Relaxed crystal structures

Li3NbSiN4 (I-4), relaxed in r2SCAN:
{"group": "I-4", "cell": {"a": 4.922, "c": 8.416}, "sites": [["Si", "2a", 0, 0, 0], ["Nb", "2c", 0, 0.5, 0.25], ["Li", "2b", 0, 0, 0.5], ["Li", "4f", 0, 0.5, 0.5852], ["N", "8g", 0.1778, 0.2472, 0.1069]]}

Be2AlNbN4 (I-4), relaxed in r2SCAN:
{"group": "I-4", "cell": {"a": 4.263, "c": 8.658}, "sites": [["Be", "2a", 0, 0, 0], ["Nb", "2b", 0, 0, 0.5], ["Be", "2c", 0, 0.5, 0.25], ["Al", "2d", 0, 0.5, 0.75], ["N", "8g", 0.2274, 0.2442, 0.1276]]}

Be2NbN3 (P61), relaxed in r2SCAN:
{"group": "P6_1", "cell": {"a": 5.231, "c": 14.626}, "sites": [["Nb", "6a", 0.3594, 0.0167, 0], ["N", "6a", 0.7263, 0.0167, 0.0152], ["N", "6a", 0.3561, 0.3879, 0.0207], ["N", "6a", 0.9814, 0.6469, 0.981], ["Be", "6a", 0.6905, 0.6849, 0.0049], ["Be", "6a", 0.0213, 0.3325, 0.9736]]}
